Relaxed structures: TiSi on In2AsP(001)

The contact is strained to fit the semiconductor's face, in one or more orientations, and the learned potential PET-MAD chose the terminations. DFT then relaxed each cell, with the semiconductor's middle held.

A periodic cell with two interfaces (As30In54P33Si48Ti60), relaxed in r2SCAN:
225
Lattice="4.2473 4.2479 0 -12.742 12.7437 0 3.811 -7.6445 43.6384" pbc="T T T"
As -2.124 4.248 1.5
As 2.124 4.248 1.5
As -6.371 8.496 1.5
As -2.124 8.496 1.5
As -10.618 12.744 1.5
As -6.371 12.744 1.5
In -2.124 2.124 3.048
In 2.124 2.124 3.048
In -6.371 6.372 3.048
In -2.124 6.372 3.048
In -10.618 10.62 3.048
In -6.371 10.62 3.048
P 0 2.124 4.501
P -4.247 6.372 4.501
P 0 6.372 4.501
P -8.495 10.62 4.501
P -4.247 10.62 4.501
P -8.495 14.868 4.501
In 0 0 5.954
In -4.247 4.248 5.954
In 0 4.248 5.954
In -8.495 8.496 5.954
In -4.247 8.496 5.954
In -8.495 12.744 5.954
As -2.124 4.248 7.501
As 2.124 4.248 7.501
As -6.371 8.496 7.501
As -2.124 8.496 7.501
As -10.618 12.744 7.501
As -6.371 12.744 7.501
In -6.25 6.363 8.993
In -10.692 10.638 9.048
In -6.458 10.628 9.002
In -2.1 2.124 9.101
In 2.079 2.127 9.1
In -2.064 6.348 9.052
P -4.226 10.593 10.24
P -4.186 6.306 10.533
P -8.557 10.693 10.521
P -0.01 2.132 10.617
P 4.237 2.18 10.59
P -0.003 6.326 10.59
In -8.386 8.414 11.675
In -4.235 8.575 11.775
In -8.447 12.792 12.039
In -4.362 4.209 12.072
In 0.098 0.025 12.194
In -0.12 4.25 12.201
As -6.355 8.466 13.252
As -6.052 12.096 13.489
P -2.387 9.012 13.603
As 2.108 4.145 14.108
As 2.822 0.56 14.214
As -2.832 3.495 14.214
As -3.469 6.711 14.217
P -9.277 9.903 14.397
Ti 0.343 0.276 15.015
Ti -0.378 3.839 15.018
Ti -5.867 6.657 15.002
Ti -6.956 10.204 15.037
Ti -1.028 7.444 15.084
Ti -7.468 13.695 15.124
Ti -2.462 1.643 16.007
Ti 2.474 2.393 15.996
Ti -3.79 8.662 16.026
Ti -8.962 8.095 16.088
Ti -9.626 11.567 16.123
Ti -3.141 5.17 16.166
Si 0.751 -1.453 16.837
Si 0.102 2.078 16.785
Si -0.598 5.616 16.826
Si -6.277 8.473 16.808
Si -5.544 4.924 16.903
Si -7.069 11.98 16.906
Si -7.362 6.457 17.366
Si -0.98 0.091 17.465
Si 3.951 0.806 17.506
Si -1.643 3.59 17.48
Si -2.345 7.162 17.509
Si -8.078 9.97 17.523
Ti 1.565 0.48 18.316
Ti -4.053 3.289 18.325
Ti 0.884 4.004 18.309
Ti -4.777 6.884 18.284
Ti -10.49 9.692 18.328
Ti -5.498 10.403 18.281
Ti -1.238 1.88 19.316
Ti 3.695 2.614 19.325
Ti -1.931 5.415 19.314
Ti -7.615 8.237 19.293
Ti -2.659 9.008 19.288
Ti -8.352 11.803 19.331
Si -4.5 5.04 20.127
Si -5.226 8.587 20.123
Si -5.946 12.115 20.14
Si 1.838 -1.328 20.16
Si 1.146 2.203 20.156
Si 0.455 5.73 20.151
Si -2.728 3.481 20.739
Si -3.433 7.037 20.708
Si -9.124 9.857 20.735
Si -4.163 10.573 20.725
Si 2.913 0.662 20.753
Si 2.219 4.192 20.755
Ti -6.004 6.636 21.538
Ti 0.36 0.265 21.598
Ti 5.305 0.975 21.586
Ti -0.336 3.791 21.585
Ti -1.036 7.334 21.558
Ti -6.729 10.176 21.558
Ti -3.886 8.754 22.542
Ti 3.18 -1.154 22.588
Ti -2.452 1.672 22.589
Ti 2.489 2.386 22.6
Ti -3.161 5.214 22.558
Ti -8.859 8.052 22.562
Si 0.794 -1.467 23.441
Si 0.104 2.074 23.444
Si -5.566 4.896 23.365
Si -0.601 5.605 23.407
Si -6.291 8.45 23.375
Si -7.008 11.989 23.409
Si -0.976 0.081 24.041
Si 3.967 0.788 24.037
Si -1.671 3.615 24.014
Si -7.354 6.458 23.953
Si -2.382 7.159 23.968
Si -8.074 9.992 23.996
Ti -4.074 3.298 24.824
Ti -4.784 6.831 24.759
Ti -5.506 10.4 24.791
Ti 2.282 -3.073 24.858
Ti 1.579 0.469 24.883
Ti 0.883 4.027 24.885
Ti 4.393 -0.964 25.847
Ti -6.904 4.757 25.769
Ti -1.917 5.442 25.815
Ti -7.659 8.253 25.8
Ti -0.544 -1.636 25.883
Ti -1.216 1.894 25.882
Si -5.228 8.57 26.547
Si -4.513 5.042 26.627
Si 1.867 -1.352 26.722
Si -3.777 1.51 26.738
Si 1.189 2.218 26.72
Si -5.95 12.099 26.673
Si -3.471 7.061 27.105
Si -2.71 3.547 27.243
Si -8.441 6.302 27.255
Si 3.611 -2.919 27.376
Si -2.03 -0.01 27.425
Si 2.932 0.628 27.38
Ti -6.024 6.636 27.938
Ti -5.331 3.119 28
Ti -6.718 10.059 28.028
Ti -0.35 3.784 28.141
Ti 1.04 -3.278 28.182
Ti 0.359 0.257 28.166
Ti -3.231 5.354 28.998
Ti -3.975 8.697 28.983
Ti 2.51 2.376 29.118
Ti -8.907 7.927 29.131
Ti 3.232 -1.201 29.183
Ti -2.396 1.912 29.154
P 5.669 -0.922 29.714
P -6.47 8.278 29.754
P 0.09 2.099 29.855
P 0.649 -1.464 29.971
P -4.171 3.381 30.211
P -4.929 6.79 30.214
P -2.214 7.342 30.179
In -0.59 4.869 30.911
In -4.839 10.259 31.416
In 3.746 -3.144 31.495
In 3.86 0.513 31.453
In -0.33 0.412 31.767
In -4.641 5.142 32.2
As -2.714 0.733 32.888
As 1.651 -3.398 33.141
As -6.811 9.448 33.079
As 1.801 0.813 33.199
As -7.027 5.124 33.17
As -2.249 5.066 33.17
In -2.541 2.862 34.618
In 1.689 -1.316 34.713
In 5.93 -1.257 34.698
In 1.671 2.988 34.668
In -2.552 7.242 34.706
In -6.801 7.287 34.663
P 3.811 -5.52 36.137
P -0.436 -1.273 36.137
P 3.811 -1.273 36.137
P -4.684 2.975 36.137
P -0.436 2.975 36.137
P -4.684 7.223 36.137
In 3.811 -3.397 37.591
In -0.436 0.851 37.591
In 3.811 0.851 37.591
In -4.684 5.099 37.591
In -0.436 5.099 37.591
In -4.684 9.347 37.591
As 1.687 -3.397 39.138
As 5.935 -3.397 39.138
As -2.56 0.851 39.138
As 1.687 0.851 39.138
As -6.807 5.099 39.138
As -2.56 5.099 39.138
In 1.687 -1.273 40.686
In 5.935 -1.273 40.686
In -2.56 2.975 40.686
In 1.687 2.975 40.686
In -6.807 7.223 40.686
In -2.56 7.223 40.686
P 3.811 -5.521 42.138
P -0.436 -1.273 42.138
P 3.811 -1.273 42.138
P -4.684 2.975 42.138
P -0.436 2.975 42.138
P -4.684 7.223 42.138
In 3.811 -3.397 43.592
In -0.436 0.851 43.592
In 3.811 0.851 43.592
In -4.684 5.099 43.592
In -0.436 5.099 43.592
In -4.684 9.347 43.592

A periodic cell with two interfaces (As31In54P31Si60Ti73), relaxed in r2SCAN:
249
Lattice="0 8.4958 0 -12.742 0 0 -1.0885 1.1722 47.0595" pbc="T T T"
As -10.618 4.248 1.5
As -6.371 4.248 1.5
As -2.124 4.248 1.5
As -10.618 8.496 1.5
As -6.371 8.496 1.5
As -2.124 8.496 1.5
In -10.618 2.124 3.048
In -6.371 2.124 3.048
In -2.124 2.124 3.048
In -10.618 6.372 3.048
In -6.371 6.372 3.048
In -2.124 6.372 3.048
P -12.742 2.124 4.501
P -8.495 2.124 4.501
P -4.247 2.124 4.501
P -12.742 6.372 4.501
P -8.495 6.372 4.501
P -4.247 6.372 4.501
In -12.742 4.248 5.954
In -8.495 4.248 5.954
In -4.247 4.248 5.954
In -12.742 8.496 5.954
In -8.495 8.496 5.954
In -4.247 8.496 5.954
As -10.618 4.248 7.501
As -6.371 4.248 7.501
As -2.124 4.248 7.501
As -10.618 8.496 7.501
As -6.371 8.496 7.501
As -2.124 8.496 7.501
In -6.46 2.108 9.034
In -2.092 2.106 9.019
In -10.561 2.151 9.018
In -10.554 6.345 9.069
In -6.429 6.388 9.082
In -2.158 6.394 9.1
P -4.261 2.053 10.386
P -12.693 2.121 10.458
P -12.703 6.398 10.541
P -8.528 2.074 10.558
P -8.498 6.245 10.628
P -4.311 6.592 10.565
In -4.197 4.282 11.573
In -12.672 4.222 11.907
In -12.054 8.553 11.87
In -9.023 8.413 12.029
In -8.335 4.051 12.279
In -4.21 8.798 12.304
P -2.252 4.059 13.32
As -6.997 0.549 13.924
As -2.664 6.447 13.89
As -11.096 3.468 13.989
As -5.146 3.545 13.97
As -0.686 0.663 14.051
As -9.184 6.325 14.118
Ti -9.04 2.039 14.824
Ti -2.759 2.092 14.78
Ti -7.154 4.869 14.849
Ti -11.207 7.77 14.813
Ti -0.537 4.754 14.901
Ti -4.864 7.684 14.854
Ti -5.926 2.014 15.822
Ti -3.715 4.878 15.759
Ti -12.222 2.048 15.855
Ti -10.141 4.879 15.946
Ti -1.59 7.646 15.878
Ti -7.977 7.698 15.905
Si -10.036 0.523 16.625
Si -3.665 0.517 16.595
Si -12.168 6.209 16.627
Si -5.806 6.151 16.61
Si -7.941 3.342 16.668
Si -1.543 3.308 16.673
Si -3.844 2.774 17.236
Si -10.188 2.752 17.31
Si -8.073 5.596 17.328
Si -1.699 5.563 17.285
Si -12.31 8.443 17.297
Si -5.919 8.408 17.284
Ti -8 1.259 18.122
Ti -1.652 1.26 18.123
Ti -12.248 4.109 18.134
Ti -5.893 4.093 18.121
Ti -10.147 6.945 18.142
Ti -3.759 6.931 18.105
Ti -11.184 1.267 19.143
Ti -4.81 1.27 19.117
Ti -2.701 4.082 19.126
Ti -6.927 6.926 19.141
Ti -0.57 6.921 19.128
Ti -9.066 4.093 19.152
Si -7.009 2.759 19.968
Si -0.641 2.758 19.966
Si -11.259 5.596 19.977
Si -4.883 5.59 19.956
Si -9.129 8.429 19.973
Si -2.769 8.42 19.96
Si -6.848 0.512 20.566
Si -11.107 3.344 20.573
Si -4.734 3.341 20.563
Si -8.977 6.179 20.571
Si -2.609 6.17 20.558
Si -0.489 9.003 20.562
Ti -9.046 2.009 21.408
Ti -2.681 2.004 21.4
Ti -6.92 4.839 21.404
Ti -0.558 4.837 21.404
Ti -11.17 7.673 21.407
Ti -4.798 7.667 21.401
Ti -12.235 2.004 22.409
Ti -5.861 2.008 22.409
Ti -10.108 4.84 22.411
Ti -3.738 4.837 22.405
Ti -7.983 7.675 22.413
Ti -1.617 7.669 22.406
Si -1.549 3.339 23.246
Si -12.167 6.173 23.248
Si -5.791 6.175 23.249
Si -3.671 9.005 23.249
Si -7.914 3.344 23.25
Si -10.041 9.007 23.25
Si -10.196 2.763 23.844
Si -3.826 2.761 23.847
Si -8.07 5.596 23.845
Si -1.702 5.592 23.846
Si -12.322 8.425 23.844
Si -5.948 8.427 23.849
Ti -8.004 1.268 24.685
Ti -1.633 1.264 24.688
Ti -12.252 4.095 24.684
Ti -5.878 4.099 24.686
Ti -10.129 6.932 24.684
Ti -3.754 6.925 24.688
Ti -11.191 1.267 25.686
Ti -4.818 1.267 25.695
Ti -9.067 4.097 25.687
Ti -2.696 4.098 25.689
Ti -13.314 6.93 25.688
Ti -6.941 6.929 25.691
Si -7.007 2.763 26.529
Si -0.64 2.762 26.528
Si -11.254 5.593 26.52
Si -4.889 5.593 26.534
Si -9.137 8.429 26.526
Si -2.762 8.424 26.532
Si -11.102 3.344 27.125
Si -4.73 3.345 27.137
Si -8.981 6.177 27.126
Si -2.607 6.171 27.134
Si -13.226 9.009 27.13
Si -6.859 9.008 27.13
Ti -9.051 2.016 27.951
Ti -2.682 2.01 27.963
Ti -13.282 4.848 27.952
Ti -6.937 4.842 27.968
Ti -11.177 7.668 27.956
Ti -4.802 7.672 27.956
Ti -12.242 2.022 28.974
Ti -5.861 2.012 28.969
Ti -10.1 4.837 28.962
Ti -3.735 4.836 28.991
Ti -8 7.671 28.973
Ti -1.609 7.67 28.965
Si -7.948 3.359 29.805
Si -1.569 3.38 29.781
Si -12.16 6.182 29.801
Si -5.831 6.18 29.793
Si -10.076 9.024 29.779
Si -3.677 9.018 29.787
Si -5.953 8.425 30.407
Si -3.812 2.744 30.534
Si -10.201 2.756 30.459
Si -8.086 5.595 30.545
Si -1.65 5.611 30.463
Si -12.317 8.428 30.474
Ti -3.738 6.876 31.144
Ti -8.012 1.226 31.209
Ti -1.599 1.301 31.199
Ti -5.888 4.088 31.214
Ti -12.228 4.05 31.255
Ti -10.128 6.954 31.252
Ti -4.858 1.075 32.326
Ti -11.181 1.277 32.256
Ti -9.131 4.017 32.312
Ti -2.507 4.099 32.257
Ti -13.281 6.978 32.325
Ti -6.914 7.088 32.329
P -2.643 8.375 32.794
P -4.669 5.303 32.906
P -11.166 5.54 32.903
As -6.929 2.7 33.02
P -9.071 8.324 32.982
P -13.297 2.699 33.058
P -5.641 8.055 34.121
Ti -3.536 6.847 34.277
In -0.888 5.251 34.623
In -13.273 8.923 34.668
In -9.412 1.775 34.762
In -9.759 4.819 35.079
In -5.294 1.758 35.415
In -5.351 4.584 35.394
As -2.864 1.156 36.388
As -11.484 1.092 36.502
As -7.573 5.472 36.494
As -3.088 5.519 36.539
As -7.562 1.274 36.633
As -11.842 5.278 36.593
In -11.73 3.153 38.115
In -3.15 3.237 38.053
In -7.497 3.394 38.148
In -11.691 7.507 38.079
In -7.476 7.587 38.085
In -3.211 7.673 38.101
P -9.583 3.296 39.558
P -5.336 3.296 39.558
P -1.089 3.296 39.558
P -9.583 7.544 39.558
P -5.336 7.544 39.558
P -1.089 7.544 39.558
In -9.583 1.172 41.012
In -5.336 1.172 41.012
In -1.089 1.172 41.012
In -9.583 5.42 41.012
In -5.336 5.42 41.012
In -1.089 5.42 41.012
As -11.707 1.172 42.559
As -7.46 1.172 42.559
As -3.212 1.172 42.559
As -11.707 5.42 42.559
As -7.46 5.42 42.559
As -3.212 5.42 42.559
In -11.707 3.296 44.107
In -7.46 3.296 44.107
In -3.212 3.296 44.107
In -11.707 7.544 44.107
In -7.46 7.544 44.107
In -3.212 7.544 44.107
P -9.583 3.296 45.559
P -5.336 3.296 45.559
P -1.089 3.296 45.559
P -9.583 7.544 45.559
P -5.336 7.544 45.559
P -1.089 7.544 45.559
In -9.583 1.172 47.013
In -5.336 1.172 47.013
In -1.089 1.172 47.013
In -9.583 5.42 47.013
In -5.336 5.42 47.013
In -1.089 5.42 47.013

A periodic cell with two interfaces (As25In45P28Si40Ti51), relaxed in r2SCAN:
189
Lattice="4.2473 4.2479 0 -12.742 8.4958 0 2.9871 -4.2614 43.9252" pbc="T T T"
As -6.371 4.248 1.5
As -2.124 4.248 1.5
As 2.124 4.248 1.5
As -10.618 8.496 1.5
As -6.371 8.496 1.5
In -2.124 2.124 3.049
In 2.124 2.124 3.049
In -6.371 6.372 3.049
In -2.124 6.372 3.049
In -6.371 10.62 3.049
P 0 2.124 4.501
P -8.495 6.372 4.501
P -4.247 6.372 4.501
P 0 6.372 4.501
P -8.495 10.62 4.501
In 0 0 5.954
In -4.247 4.248 5.954
In 0 4.248 5.954
In -8.495 8.496 5.954
In -4.247 8.496 5.954
As -6.371 4.248 7.501
As -2.124 4.248 7.501
As 2.124 4.248 7.501
As -10.618 8.496 7.501
As -6.371 8.496 7.501
In -2.244 2.134 9.007
In 2.223 2.115 9.007
In -6.368 6.37 9.098
In -2.193 6.383 9.062
In -6.306 10.606 9.057
P -0.011 2.148 10.23
P -8.422 10.546 10.538
P -8.493 6.322 10.606
P -4.253 6.403 10.612
P -0.084 6.431 10.551
In -0.058 0.093 11.689
In 0.031 4.17 11.772
In -4.268 4.27 12.104
In -8.479 8.452 12.084
In -4.268 8.489 12.236
As 2.147 4.198 13.242
As 1.862 0.678 13.506
As -1.907 3.446 13.555
As -5.96 4.6 14.216
As -6.858 8.093 14.219
P 5.117 2.894 14.431
P -0.913 5.578 14.399
Ti -4.271 8.428 15.034
Ti -2.819 1.571 15.093
Ti 2.772 2.521 15.072
Ti -3.423 4.954 15.127
Ti -9.378 7.634 15.142
Ti -6.442 6.35 16.078
Ti 0.486 0.398 16.17
Ti -0.605 3.828 16.159
Ti -1.393 7.167 16.163
Ti -7.218 9.776 16.179
Si 1.917 4.087 16.883
Si -9.054 5.836 16.871
Si -4.017 6.68 16.86
Si 2.89 0.772 16.956
Si -3.202 3.252 16.959
Si -1.278 1.833 17.488
Si -7.22 4.417 17.54
Si 3.871 2.767 17.594
Si -2.174 5.246 17.591
Si -8.035 7.81 17.567
Ti 1.178 2.205 18.37
Ti -4.785 4.79 18.38
Ti 0.308 5.57 18.367
Ti -10.667 7.338 18.389
Ti -5.605 8.186 18.364
Ti -0.956 0.117 19.421
Ti -1.805 3.461 19.406
Ti -7.728 6.05 19.419
Ti -2.655 6.907 19.418
Ti -8.566 9.463 19.425
Si 1.727 0.595 20.248
Si -4.25 3.127 20.228
Si 0.86 3.971 20.238
Si -5.088 6.546 20.238
Si -5.918 9.94 20.241
Si -1.044 5.397 20.835
Si 0.685 -1.379 20.856
Si -0.178 2.003 20.857
Si -6.124 4.568 20.852
Si -6.966 7.967 20.854
Ti -2.628 1.643 21.66
Ti 2.491 2.498 21.674
Ti -3.481 5.049 21.666
Ti -9.4 7.598 21.684
Ti -4.314 8.456 21.676
Ti 0.368 0.368 22.718
Ti -5.605 2.924 22.704
Ti -0.5 3.774 22.705
Ti -6.442 6.331 22.723
Ti -7.278 9.72 22.724
Si 2.812 0.729 23.545
Si -3.159 3.29 23.515
Si 1.953 4.125 23.524
Si -9.091 5.843 23.55
Si -4.006 6.697 23.535
Si -1.263 1.855 24.131
Si -2.126 5.266 24.133
Si 3.854 2.703 24.157
Si -7.21 4.422 24.162
Si -8.047 7.813 24.184
Ti -3.931 1.372 24.922
Ti 1.189 2.205 24.947
Ti 2.041 -1.178 24.987
Ti -4.777 4.787 24.962
Ti -5.612 8.185 24.995
Ti -0.931 0.086 25.985
Ti -1.82 3.493 25.96
Ti -2.646 6.904 25.996
Ti 4.18 0.961 26.05
Ti -7.739 6.05 26.054
Si 0.834 3.983 26.746
Si 1.704 0.576 26.827
Si -4.295 3.123 26.77
Si -5.107 6.537 26.843
Si -10.199 5.688 26.878
Si -0.187 2.015 27.409
Si -1.026 5.379 27.462
Si 0.697 -1.361 27.603
Si -6.111 4.54 27.56
Si -6.953 7.929 27.567
Ti -2.631 1.675 28.136
Ti 2.481 2.531 28.179
Ti -3.456 5.046 28.174
Ti 3.343 -0.855 28.325
Ti -4.299 8.481 28.322
Ti 5.554 1.165 29.336
Ti -5.588 2.77 29.345
Ti -0.508 3.663 29.28
Ti 0.298 0.562 29.368
Ti -6.264 6.278 29.399
P -2.212 -0.057 29.84
P -3.087 3.385 29.85
P -3.772 6.693 29.939
P 3.048 0.998 30.027
P -8.995 5.98 30.182
P -0.091 2.174 31.207
Ti -2.427 1.739 31.343
In -5.717 4.471 31.711
In -5.581 7.975 31.684
In -1.313 5.027 31.778
In 3.015 -0.68 32.006
In 2.699 2.878 32.121
As 0.739 -0.212 33.3
As -3.45 4.294 33.269
As 5.133 -0.072 33.435
As -7.77 4.197 33.392
As 0.842 4.487 33.467
In 0.854 2.082 34.87
In 0.865 -2.188 35.006
In -3.366 2.287 35.022
In -7.639 6.295 34.97
In -3.384 6.358 34.952
P 2.987 -2.137 36.424
P -5.508 2.11 36.424
P -1.26 2.11 36.424
P 2.987 2.11 36.424
P -5.508 6.358 36.424
In -1.26 -0.014 37.877
In 2.987 -0.014 37.877
In -5.508 4.234 37.877
In -1.26 4.234 37.877
In -5.508 8.482 37.877
As 0.863 -0.014 39.424
As 5.111 -0.014 39.424
As -7.631 4.234 39.424
As -3.384 4.234 39.424
As 0.863 4.234 39.424
In 0.863 -2.137 40.973
In -3.384 2.11 40.973
In 0.863 2.11 40.973
In -7.631 6.358 40.973
In -3.384 6.358 40.973
P 2.987 -2.137 42.425
P -5.508 2.11 42.425
P -1.26 2.11 42.425
P 2.987 2.11 42.425
P -5.508 6.358 42.425
In -1.26 -0.014 43.878
In 2.987 -0.014 43.878
In -5.508 4.234 43.878
In -1.26 4.234 43.878
In -5.508 8.482 43.878
